Relaxed structures from a DFT study of the reaction O-H* + SiMe3(NHSiMe3) → O-SiMe3* + SiMe3(NH2) (first ligand exchange) on amorphous SiO2 with 4.1 OH per nm²

They can include metastable forms and reference structures, such as a clean host or a free molecule. Learned potentials proposed many of the starting structures, and made any amorphous part.

A slab (C3H20O60Si30), relaxed in r2SCAN+rVV10 with the first 34 atoms held:
113
Lattice="12.0481 0 0 -0.1842 12.0409 0 0 0 27.5" pbc="T T F"
H 6.495 8.504 6
H 1.397 2.37 6.221
H 5.891 4.253 6.189
H 11.44 11.547 6.235
O 0.269 11.591 6.618
O 0.771 2.226 6.933
O 8.161 3.645 7.092
H 10.633 4.226 7.212
Si 6.606 3.958 7.436
Si 6.571 8.685 7.449
Si 0.771 0.764 7.654
O 7.192 10.182 7.743
H 2.94 4.14 7.884
Si 9.444 3.98 8.027
O 5.941 2.668 8.148
O 7.549 7.546 8.092
O 5.076 8.57 8.086
O 2.237 0.405 8.21
O 6.488 5.182 8.481
O 9.145 0.083 8.704
O 11.695 0.874 8.784
O 9.067 5.368 8.81
O 3.884 10.753 8.875
O 9.703 2.679 8.951
Si 7.654 6.183 8.968
Si 7.948 10.878 9
Si 3.326 0.06 9.347
Si 10.2 1.178 9.301
Si 4.285 9.267 9.312
O 8.806 9.659 9.647
O 2.968 8.441 9.835
O 6.863 11.426 10.101
O 5.329 9.28 10.562
O 2.308 11.819 10.685
Si 3.016 4.297 9.33
O 3.013 5.893 9.458
O 4.471 1.165 9.66
Si 5.363 2.516 9.667
O 4.387 3.75 9.987
O 1.812 3.588 10.154
O 7.312 6.424 10.531
Si 2.849 7.02 10.573
O 6.524 2.619 10.814
O 10.338 1.092 10.903
Si 9.199 9.467 11.215
O 1.407 6.783 11.277
O 11.73 3.273 11.534
O 10.683 9.991 11.504
O 4.136 7.028 11.574
Si 1.299 3.313 11.668
O 8.996 7.956 11.712
Si 7.107 11.484 11.702
O 9.038 3.181 11.761
Si 10.451 2.368 11.904
Si 4.961 8.399 11.911
Si 7.61 2.438 12.004
Si 7.652 7.077 11.963
Si 2.004 0.28 12.141
O 7.946 0.86 12.069
O 8.183 10.362 12.104
O 1.946 1.914 12.219
O 0.324 11.789 12.368
O 6.408 7.997 12.495
O 1.688 4.572 12.642
Si 1.169 6.122 12.749
O 5.859 11.292 12.713
Si 11.427 10.572 12.815
O 3.97 9.255 12.853
O 7.932 6.022 13.144
O 11.707 6.157 13.339
O 2.754 11.615 13.269
O 10.711 1.841 13.398
O 0.237 9.325 13.368
O 7.151 2.779 13.527
O 1.965 7.174 13.712
O 10.357 11.226 13.875
Si 3.356 10.267 13.959
Si 1.163 8.443 14.376
H 7.996 10.329 14.45
Si 5.949 11.245 14.359
Si 10.335 0.697 14.471
Si 8.263 6.384 14.711
O 9.696 7.159 14.73
Si 7.399 1.836 14.841
O 6.251 0.708 14.914
O 8.791 0.997 14.87
Si 11.196 6.573 14.856
O 2.279 9.489 14.891
O 7.127 10.241 14.859
O 4.563 10.685 14.938
H 7.004 8.209 15.173
O 7.112 7.275 15.396
O 0.14 7.75 15.422
O 8.524 5.036 15.56
H 7.873 4.333 15.738
O 11.313 0.788 15.755
O 11.253 5.296 15.844
H 10.367 4.922 15.982
H 11.511 1.656 16.112
O 7.259 2.788 16.132
H 4.633 1.477 17.137
H 4.461 3.216 17.391
H 7.372 0.087 17.649
Si 6.8 2.495 17.731
C 4.954 2.314 17.761
C 7.641 0.933 18.286
H 8.729 1.027 18.274
H 6.909 4.897 18.328
H 8.464 4.105 18.586
C 7.384 3.977 18.68
H 4.598 2.131 18.777
H 7.338 0.68 19.305
H 7.152 3.869 19.742
